Relaxed point defects in Pt3Zn7 (Imm2)

Each is one defect in a periodic cell, named by the atoms that it adds and removes. Nearby atoms may have rearranged, and its site needn't be the most stable one. Unless it was free, the lattice is the bulk crystal's, which may come from another functional.

One Pt vacancy (Pt23Zn56), relaxed in r2SCAN:
79
Lattice="-5.9373 6.0046 0 -11.8746 0 0 -14.8432 15.0115 19.6474" pbc="T T T"
Pt -17.81 6.005 0.015
Pt -11.877 6.005 0.015
Zn -10.401 1.487 1.4
Zn -7.4 1.481 1.419
Zn -4.48 1.481 1.421
Zn -1.473 1.488 1.399
Zn -13.348 4.517 1.4
Zn -10.402 4.517 1.399
Zn -7.395 4.524 1.421
Zn -4.474 4.524 1.419
Pt -8.901 3.003 2.722
Pt -2.973 3.001 2.722
Zn -16.34 4.521 4.141
Zn -13.329 4.524 4.106
Zn -10.422 4.526 4.104
Zn -7.408 4.52 4.141
Zn -19.265 7.483 4.104
Zn -16.358 7.485 4.106
Zn -13.346 7.489 4.141
Zn -10.404 7.489 4.141
Pt -17.812 6.032 5.494
Pt -11.875 5.977 5.494
Pt -20.714 9.005 5.603
Pt -14.91 9.009 5.603
Zn -13.386 7.46 6.9
Zn -10.362 7.456 6.903
Zn -22.238 10.554 6.9
Zn -13.387 10.558 6.903
Zn -16.354 7.475 7.014
Zn -7.393 7.475 7.017
Zn -19.27 10.538 7.014
Zn -16.356 10.538 7.017
Pt -14.825 9.006 8.404
Pt -11.875 9.007 8.413
Pt -8.925 9.008 8.404
Pt -11.871 11.949 8.45
Pt -17.815 12.07 8.45
Zn -19.289 10.519 9.815
Zn -16.336 10.521 9.813
Zn -22.272 13.499 9.815
Zn -13.351 13.497 9.813
Zn -22.218 10.536 9.93
Zn -13.404 10.538 9.926
Zn -19.343 13.482 9.93
Zn -16.282 13.48 9.926
Pt -20.716 9.004 11.256
Pt -14.908 9.01 11.256
Pt -23.748 12.038 11.303
Pt -17.813 11.98 11.303
Zn -22.234 10.49 12.698
Zn -19.304 10.493 12.731
Zn -16.32 10.494 12.732
Zn -13.389 10.489 12.698
Zn -25.241 13.525 12.732
Zn -22.257 13.526 12.731
Zn -19.327 13.529 12.698
Zn -16.298 13.529 12.698
Pt -17.812 12.031 14.079
Pt -11.875 11.987 14.079
Pt -20.78 15.012 14.179
Pt -14.844 15.011 14.179
Zn -22.241 13.524 15.552
Zn -19.32 13.538 15.557
Zn -16.301 13.535 15.558
Zn -13.38 13.526 15.553
Zn -25.257 16.499 15.552
Zn -22.244 16.497 15.553
Zn -19.322 16.488 15.558
Zn -16.303 16.485 15.557
Pt -23.75 18.017 16.956
Pt -17.811 18.01 16.956
Zn -25.252 16.495 18.263
Zn -22.251 16.498 18.271
Zn -19.315 16.497 18.272
Zn -16.309 16.493 18.267
Zn -28.184 19.533 18.263
Zn -25.252 19.534 18.267
Zn -22.246 19.531 18.272
Zn -19.31 19.529 18.271
